Relaxed structures from a DFT study of an ordered monolayer of the amine C8H19N (R-NH2 → RNH2*, R = octyl) on bare Co(0001)

They can include metastable forms, forms that only their symmetry keeps from distorting, and reference structures, such as a clean host or a free molecule. Many lattices were held, and may come from another functional. Learned potentials proposed many of the starting structures, and made any amorphous part.

A slab (16 C, 28 Co, 38 H and 2 N atoms, net moment 45.5 μB), relaxed in rev-vdW-DF2 with the first 14 atoms held:
84
Lattice="-8.6217 -2.1333 0 0 -4.2666 0 0 0 36" pbc="T T F"
Co -6.158 -4.978 1
Co -3.695 -4.978 1
Co -7.39 -2.844 1
Co -4.927 -2.844 1
Co -2.463 -2.844 1
Co 0 -2.844 1
Co -1.232 -0.711 1
Co -7.39 -5.689 3.001
Co -6.158 -3.556 3.001
Co -3.695 -3.555 3.001
Co -1.232 -3.555 3.001
Co -4.927 -1.422 3.001
Co -2.463 -1.422 3.001
Co 0 -1.422 3.001
Co -6.158 -4.956 5.04
Co -3.69 -4.983 5.006
Co -7.365 -2.856 5.049
Co -0.015 -2.852 5.045
Co -4.944 -2.849 5.047
Co -2.439 -2.848 5.048
Co -1.22 -0.687 5.046
Co -7.391 -5.678 6.937
Co -3.7 -3.549 6.933
Co -4.895 -1.407 6.936
Co -2.488 -1.41 6.938
Co -0.005 -1.411 6.946
Co -6.153 -3.567 7.132
Co -1.228 -3.55 7.124
H -5.566 -2.306 9.149
N -1.571 -3.475 9.234
N -6.066 -3.203 9.244
H -2.447 -2.926 9.215
H -1.824 -4.432 9.51
H -7.037 -2.972 9.485
H -0.303 -1.9 9.704
H -4.525 -4.476 9.865
H -8.295 -5.628 10.111
C -0.589 -2.876 10.147
C -5.437 -4.021 10.299
H -6.125 -4.849 10.54
H -4.347 -2.447 11.285
C -5.1 -3.214 11.553
C -1.07 -2.697 11.586
H -1.964 -2.041 11.591
H -6.001 -2.657 11.877
H -1.404 -3.673 11.993
H -8.241 -3.29 12.038
H -3.702 -4.632 12.416
H -7.736 -4.918 12.508
C -8.609 -4.236 12.486
C -4.593 -4.052 12.727
H -5.362 -4.801 12.995
H -3.404 -2.545 13.728
C -0.454 -1.829 13.914
H -1.309 -1.124 13.888
C -4.256 -3.212 13.959
H -5.109 -2.544 14.185
H -7.563 -2.475 14.339
H -0.846 -2.764 14.361
C -7.977 -3.391 14.808
H -7.136 -4.111 14.858
H -3.115 -4.743 14.989
C -3.942 -4.041 15.204
H -4.818 -4.679 15.438
C -8.446 -3.06 16.225
H -2.665 -2.631 16.241
H -0.637 -0.175 16.177
C -3.594 -3.203 16.433
H -4.383 -2.446 16.593
H -6.861 -5.922 16.65
H -0.274 -1.83 16.684
C -7.326 -2.541 17.127
H -6.53 -3.307 17.189
H -2.633 -4.782 17.552
C -3.431 -4.034 17.705
H -4.358 -4.616 17.873
H -8.578 -5.663 18.5
C -7.802 -2.18 18.532
H -2.207 -2.609 18.821
C -3.126 -3.205 18.951
H -8.239 -3.056 19.041
H -3.945 -2.5 19.172
H -6.976 -1.808 19.159
H -2.986 -3.845 19.836

A slab (16 C, 28 Co, 38 H and 2 N atoms, net moment 45.4 μB), relaxed in rev-vdW-DF2 with the first 14 atoms held:
84
Lattice="-8.6217 -2.1333 0 0 -4.2666 0 0 0 36" pbc="T T F"
Co -6.158 -4.978 1
Co -3.695 -4.978 1
Co -7.39 -2.844 1
Co -4.927 -2.844 1
Co -2.463 -2.844 1
Co 0 -2.844 1
Co -1.232 -0.711 1
Co -7.39 -5.689 3.001
Co -6.158 -3.556 3.001
Co -3.695 -3.555 3.001
Co -1.232 -3.555 3.001
Co -4.927 -1.422 3.001
Co -2.463 -1.422 3.001
Co 0 -1.422 3.001
Co -8.597 -4.983 5.044
Co -6.17 -4.979 5.045
Co -3.667 -4.981 5.046
Co -7.39 -2.819 5.045
Co -4.921 -2.847 5.006
Co -2.452 -2.821 5.039
Co -1.245 -0.719 5.046
Co -8.608 -3.541 6.942
Co -6.126 -3.542 6.937
Co -3.719 -3.54 6.933
Co -1.221 -3.545 6.933
Co -4.913 -1.414 6.932
Co -7.383 -5.676 7.115
Co -2.459 -1.431 7.118
H -2.984 -4.44 9.138
N -7.063 -5.642 9.215
N -2.538 -1.1 9.221
H -6.194 -5.085 9.251
H -6.807 -2.347 9.437
H -1.559 -0.934 9.482
H -8.291 -4.077 9.816
H -4.139 -2.331 9.777
H -0.392 -3.542 9.959
C -8.077 -5.116 10.138
C -3.229 -1.906 10.245
H -2.574 -2.754 10.503
H -4.292 -4.563 11.2
C -3.582 -1.095 11.491
C -7.685 -5.162 11.612
H -6.779 -4.543 11.77
H -2.671 -4.843 11.853
H -7.402 -1.931 11.886
H -0.507 -1.532 12.216
H -5.081 -2.44 12.294
H -1.074 -3.198 12.39
C -0.188 -2.548 12.527
C -4.167 -1.916 12.637
H -3.451 -2.708 12.921
H -5.243 -4.567 13.597
C -4.492 -5.333 13.865
C -8.425 -4.655 14.004
H -7.55 -3.989 14.14
H -3.584 -4.772 14.162
H -8.089 -5.663 14.319
H -1.297 -1.064 14.562
H -1.801 -2.742 14.806
H -5.894 -2.438 14.778
C -0.939 -2.053 14.911
C -4.985 -1.873 15.063
H -4.226 -2.636 15.321
H -6.087 -4.568 16.067
C -5.281 -5.288 16.297
C -0.54 -1.952 16.382
H -4.39 -4.679 16.539
H -8.294 -3.403 16.473
H -0.189 -2.94 16.741
H -2.021 -4.738 16.901
H -2.531 -2.137 17.202
H -6.557 -2.46 17.277
C -1.668 -1.45 17.282
C -5.668 -1.849 17.521
H -4.861 -2.573 17.735
H -6.782 -4.582 18.608
C -1.252 -1.312 18.745
C -5.95 -5.286 18.771
H -0.407 -0.611 18.853
H -5.067 -4.692 19.062
H -0.932 -2.282 19.16
H -2.079 -0.938 19.37
H -6.215 -1.661 19.626

A slab (16 C, 28 Co, 38 H and 2 N atoms, net moment 45.5 μB), relaxed in rev-vdW-DF2 with the first 14 atoms held:
84
Lattice="-8.6217 -2.1333 0 0 -4.2666 0 0 0 36" pbc="T T F"
Co -6.158 -4.978 1
Co -3.695 -4.978 1
Co -7.39 -2.844 1
Co -4.927 -2.844 1
Co -2.463 -2.844 1
Co 0 -2.844 1
Co -1.232 -0.711 1
Co -7.39 -5.689 3.001
Co -6.158 -3.556 3.001
Co -3.695 -3.555 3.001
Co -1.232 -3.555 3.001
Co -4.927 -1.422 3.001
Co -2.463 -1.422 3.001
Co 0 -1.422 3.001
Co -8.616 -4.98 5.013
Co -6.151 -4.955 5.046
Co -3.669 -4.991 5.044
Co -4.944 -2.853 5.043
Co -7.37 -2.845 5.048
Co -2.462 -2.823 5.038
Co -1.245 -0.715 5.047
Co -8.615 -3.552 6.941
Co -3.692 -3.547 6.928
Co -1.201 -3.542 6.936
Co -4.915 -1.417 6.94
Co -7.402 -5.681 6.954
Co -6.168 -3.551 7.109
Co -2.45 -1.434 7.124
H -2.967 -4.581 9.222
N -6.066 -3.505 9.237
N -2.294 -1.093 9.235
H -5.43 -2.702 9.344
H -1.365 -0.665 9.337
H -5.519 -4.354 9.434
H -7.81 -2.517 9.795
H -7.859 -4.281 9.971
H -3.382 -2.703 10.023
C -7.223 -3.391 10.139
C -2.59 -2.006 10.353
H -1.69 -2.62 10.541
H -3.969 -4.973 11.357
C -6.836 -3.243 11.609
C -3.04 -1.261 11.607
H -6.2 -2.342 11.726
H -2.29 -4.757 11.861
H -6.208 -4.105 11.913
H -0.057 -0.159 12.224
H -0.041 -1.917 12.441
C -8.039 -3.14 12.544
H -3.999 -2.953 12.561
C -3.298 -2.142 12.826
H -2.354 -2.64 13.125
H -4.811 -5.146 13.709
C -7.647 -2.953 14.009
C -3.854 -1.352 14.01
H -7.042 -2.03 14.11
H -3.168 -4.785 14.246
H -6.985 -3.786 14.32
H -0.898 -4.197 14.624
H -0.815 -1.682 14.862
H -4.767 -3.022 15.037
C -0.225 -0.748 14.952
C -4.079 -2.189 15.267
H -3.121 -2.661 15.562
H -5.591 -5.188 16.154
C -8.468 -2.662 16.416
C -4.626 -1.384 16.445
H -7.899 -5.983 16.511
H -3.942 -4.812 16.662
H -7.779 -3.466 16.744
H -1.756 -3.974 16.991
H -1.607 -1.446 17.265
C -1.058 -0.489 17.348
H -5.527 -3.041 17.489
C -4.828 -2.217 17.71
H -3.869 -2.698 17.982
H -6.298 -5.178 18.657
C -0.697 -0.223 18.807
H -0.199 -3.513 18.921
C -5.346 -1.413 18.901
H -4.629 -4.899 19.201
H -0.007 -0.992 19.194
H -1.59 -4.487 19.452
H -5.526 -2.059 19.774

A slab (8 C, 16 Co, 19 H and 1 N atoms, net moment 26.7 μB), relaxed in rev-vdW-DF2 with the first 8 atoms held:
44
Lattice="2.4633 4.2666 0 -4.9267 0 0 0 0 36" pbc="T T F"
Co -2.463 1.422 1
Co 0 1.422 1
Co -1.232 3.555 1
Co 1.232 3.555 1
Co -3.695 0.711 3.001
Co -1.232 0.711 3.001
Co -2.463 2.844 3.001
Co 0 2.844 3.001
Co -2.461 1.423 5.016
Co 1.219 3.549 5.049
Co -1.216 3.551 5.048
Co 0 1.44 5.051
Co -3.697 0.712 6.949
Co -2.462 2.845 6.941
Co -1.235 0.705 6.95
Co 0.004 2.85 7.122
N -0.114 2.759 9.241
H -0.727 1.938 9.338
H -3.194 1.844 9.511
H -0.655 3.583 9.531
C 1.11 2.59 10.046
H 1.674 3.541 9.993
H 0.27 1.221 11.484
C 0.879 2.147 11.489
H -2.13 1.165 11.621
H 0.285 2.903 12.039
C -2.733 1.878 12.219
H -2.137 2.812 12.26
H -3.51 0.393 13.584
C -2.911 1.324 13.632
H -0.992 0.335 13.721
H -3.507 2.034 14.237
C -1.588 1.036 14.338
H -0.993 1.969 14.389
C -1.746 0.462 15.746
H 0.132 3.789 15.699
H -2.279 3.761 15.811
C -0.409 0.191 16.434
H -2.341 1.159 16.367
H 0.172 1.132 16.468
H 1.359 2.938 17.841
C 1.911 3.894 17.847
H -2.034 3.711 18.311
H -1.107 0.324 18.497

A slab (8 C, 16 Co, 19 H and 1 N atoms, net moment 26.3 μB), relaxed in rev-vdW-DF2 with the first 8 atoms held:
44
Lattice="-4.9267 0 0 0 -4.2666 0 0 0 36" pbc="T T F"
Co -2.463 -2.844 1
Co 0 -2.844 1
Co -3.695 -0.711 1
Co -1.232 -0.711 1
Co -3.695 -3.555 3.001
Co -1.232 -3.555 3.001
Co -2.463 -1.422 3.001
Co 0 -1.422 3.001
Co -4.91 -2.853 5.046
Co -2.482 -2.851 5.048
Co -3.694 -0.693 5.048
Co -1.233 -0.719 5.013
Co -1.236 -3.562 6.936
Co -2.449 -1.418 6.948
Co -0.024 -1.42 6.939
Co -3.697 -3.557 7.104
N -3.826 -3.462 9.209
H -4.57 -2.758 9.313
H -2.149 -2.252 9.452
H -4.218 -0.098 9.505
H -1.922 -3.941 9.916
C -2.631 -3.095 9.989
C -2.893 -2.707 11.44
H -3.631 -1.882 11.47
H -1.134 -1.462 11.532
H -3.35 -3.554 11.99
H -0.887 -3.105 12.141
C -1.608 -2.264 12.136
C -1.813 -1.759 13.561
H -2.529 -0.916 13.553
H -0.039 -0.529 13.612
H -2.289 -2.556 14.167
H -4.73 -2.165 14.238
C -0.515 -1.317 14.23
H -1.395 -4.205 15.649
H -3.832 -3.859 15.676
C -0.695 -0.796 15.655
H -1.177 -1.577 16.274
H -3.61 -1.227 16.305
C -4.307 -0.37 16.305
C -4.476 -4.109 17.728
H -0.246 -3.254 17.753
H -3.517 -3.771 18.153
H -4.882 -0.62 18.395

A slab (8 C, 16 Co, 19 H and 1 N atoms, net moment 26.7 μB), relaxed in rev-vdW-DF2 with the first 8 atoms held:
44
Lattice="2.4633 4.2666 0 -4.9267 0 0 0 0 36" pbc="T T F"
Co -2.463 1.422 1
Co 0 1.422 1
Co -1.232 3.555 1
Co 1.232 3.555 1
Co -3.695 0.711 3.001
Co -1.232 0.711 3.001
Co -2.463 2.844 3.001
Co 0 2.844 3.001
Co -2.463 1.425 5.018
Co 0.003 1.437 5.049
Co -1.219 3.548 5.048
Co 1.219 3.548 5.048
Co -3.691 0.702 6.949
Co -1.232 0.706 6.942
Co -2.466 2.84 6.951
Co 0.001 2.85 7.115
N -0.044 2.633 9.214
H 0.421 1.718 9.309
H -1.043 2.485 9.408
H 1.556 3.86 9.737
H -2.508 0.28 10.056
C 0.553 3.617 10.137
H -1.282 2.143 11.648
H 1.262 2.209 11.605
C 0.648 3.132 11.583
H 1.209 3.882 12.174
C -0.694 2.858 12.257
H -1.289 3.793 12.288
H 0.07 1.371 13.625
H -2.447 1.275 13.732
C -0.542 2.294 13.67
H 0.037 3.005 14.29
C -1.868 1.981 14.359
H -2.479 2.903 14.415
H -1.092 0.473 15.706
H -3.606 0.369 15.815
C -1.705 1.395 15.762
C -3.034 1.077 16.445
H -1.131 2.101 16.392
H -3.644 1.997 16.493
C -2.865 0.499 17.849
H 0.186 3.831 17.827
H -3.837 0.273 18.316
H -2.334 1.207 18.507

A slab (8 C, 20 Co, 19 H and 1 N atoms, net moment 32.8 μB), relaxed in rev-vdW-DF2 with the first 10 atoms held:
48
Lattice="-6.1583 -2.1333 0 0 -4.2666 0 0 0 36" pbc="T T F"
Co -3.695 -4.978 1
Co -4.927 -2.844 1
Co -2.463 -2.844 1
Co 0 -2.844 1
Co -1.232 -0.711 1
Co -4.927 -5.689 3.001
Co -3.695 -3.555 3.001
Co -1.232 -3.555 3.001
Co -2.463 -1.422 3.001
Co 0 -1.422 3.001
Co -6.158 -4.963 5.047
Co -3.687 -4.985 5.02
Co -2.463 -2.849 5.025
Co -4.945 -2.861 5.058
Co -1.21 -0.726 5.061
Co -4.902 -5.683 6.94
Co -3.669 -3.56 6.957
Co -1.243 -3.55 6.951
Co -2.484 -1.429 6.97
Co -0.003 -1.424 7.132
N -5.96 -3.416 9.241
H -5.026 -2.981 9.249
H -1.198 -3.984 9.396
H -5.842 -4.359 9.628
H -2.377 -1.888 9.791
C -0.76 -0.494 10.055
C -1.871 -1.358 10.625
H -3.432 -4.144 10.709
H -0.232 -4.251 10.886
H -1.429 -2.131 11.284
C -2.884 -4.798 11.414
H -4.383 -2.086 11.54
H -2.351 -4.119 12.107
C -3.87 -1.377 12.217
H -5.488 -4.207 12.258
H -3.31 -2.006 12.935
C -4.902 -4.813 12.978
H -0.23 -4.239 13.2
H -4.377 -4.082 13.621
C -5.859 -5.639 13.838
H -1.263 -2.02 13.858
C -0.725 -2.654 14.587
H -5.275 -1.972 14.563
H -2.302 -4.156 14.753
H -0.192 -1.954 15.255
C -1.735 -3.465 15.398
H -2.459 -2.808 15.906
H -1.234 -4.071 16.171

A slab (8 C, 20 Co, 19 H and 1 N atoms, net moment 32.8 μB), relaxed in rev-vdW-DF2 with the first 10 atoms held:
48
Lattice="-6.1583 -2.1333 0 0 -4.2666 0 0 0 36" pbc="T T F"
Co -3.695 -4.978 1
Co -4.927 -2.844 1
Co -2.463 -2.844 1
Co 0 -2.844 1
Co -1.232 -0.711 1
Co -4.927 -5.689 3.001
Co -3.695 -3.555 3.001
Co -1.232 -3.555 3.001
Co -2.463 -1.422 3.001
Co 0 -1.422 3.001
Co -3.698 -4.985 5.02
Co -4.922 -2.847 5.026
Co -2.437 -2.862 5.056
Co -0.015 -2.856 5.062
Co -1.225 -0.694 5.054
Co -3.719 -3.564 6.947
Co -2.481 -1.431 6.935
Co -4.907 -5.695 6.976
Co -6.146 -3.558 6.958
Co -1.22 -3.549 7.138
N -1.514 -3.746 9.237
H -1.54 -4.772 9.318
H -2.497 -3.438 9.281
H -4.886 -5.321 9.593
H -5.391 -2.576 10.333
H -0.787 -2.065 10.252
C -5.459 -5.743 10.444
C -0.752 -3.162 10.36
H -2.776 -0.97 11.225
H -1.257 -3.403 11.316
C -4.865 -5.31 11.784
H -4.96 -4.211 11.891
H -3.304 -2.535 11.854
C -3.409 -1.442 11.999
H -5.472 -5.737 12.606
H -0.791 -0.971 12.948
C -2.91 -1.058 13.393
H -3.028 -4.232 13.532
H -1.34 -2.541 13.538
C -1.465 -1.451 13.684
H -3.569 -1.524 14.152
H -5.045 -3.119 14.662
C -1.021 -1.08 15.1
H -5.578 -4.682 15.311
H -1.162 -4.26 15.251
C -5.727 -3.593 15.388
H -1.689 -1.575 15.829
H -5.415 -3.281 16.397

A slab (8 C, 20 Co, 19 H and 1 N atoms, net moment 32.8 μB), relaxed in rev-vdW-DF2 with the first 10 atoms held:
48
Lattice="-6.1583 -2.1333 0 0 -4.2666 0 0 0 36" pbc="T T F"
Co -3.695 -4.978 1
Co -4.927 -2.844 1
Co -2.463 -2.844 1
Co 0 -2.844 1
Co -1.232 -0.711 1
Co -4.927 -5.689 3.001
Co -3.695 -3.555 3.001
Co -1.232 -3.555 3.001
Co -2.463 -1.422 3.001
Co 0 -1.422 3.001
Co -2.453 -2.851 5.023
Co -1.233 -0.715 5.025
Co -6.136 -4.995 5.063
Co -3.714 -4.995 5.059
Co -4.924 -2.828 5.057
Co -3.673 -3.569 6.944
Co -1.247 -3.565 6.978
Co -2.435 -1.431 6.96
Co -0.012 -1.43 6.952
Co -4.928 -5.677 7.15
H -3.782 -2.12 9.228
N -4.742 -1.744 9.257
H -5.368 -2.548 9.382
H -0.549 -1.916 9.81
H -4.238 -4.216 10.217
C -4.887 -5.091 10.405
H -0.815 -3.444 10.628
C -0.174 -2.542 10.647
H -4.504 -5.578 11.325
H -2.134 -4.983 11.593
H -5.835 -3.074 12.03
C -0.325 -1.84 11.997
H -2.413 -2.332 12.26
C -1.758 -1.44 12.341
H -6.099 -4.641 12.793
H -3.678 -3.948 13.432
C -1.881 -0.849 13.747
H -1.217 -4.232 13.83
H -3.975 -5.588 14.024
C -3.302 -4.714 14.138
H -1.496 -1.583 14.481
H -5.202 -2.976 15.265
C -3.407 -4.181 15.568
H -2.72 -3.322 15.684
H -5.523 -4.611 15.885
C -4.826 -3.758 15.946
H -3.048 -4.954 16.272
H -4.873 -3.361 16.972
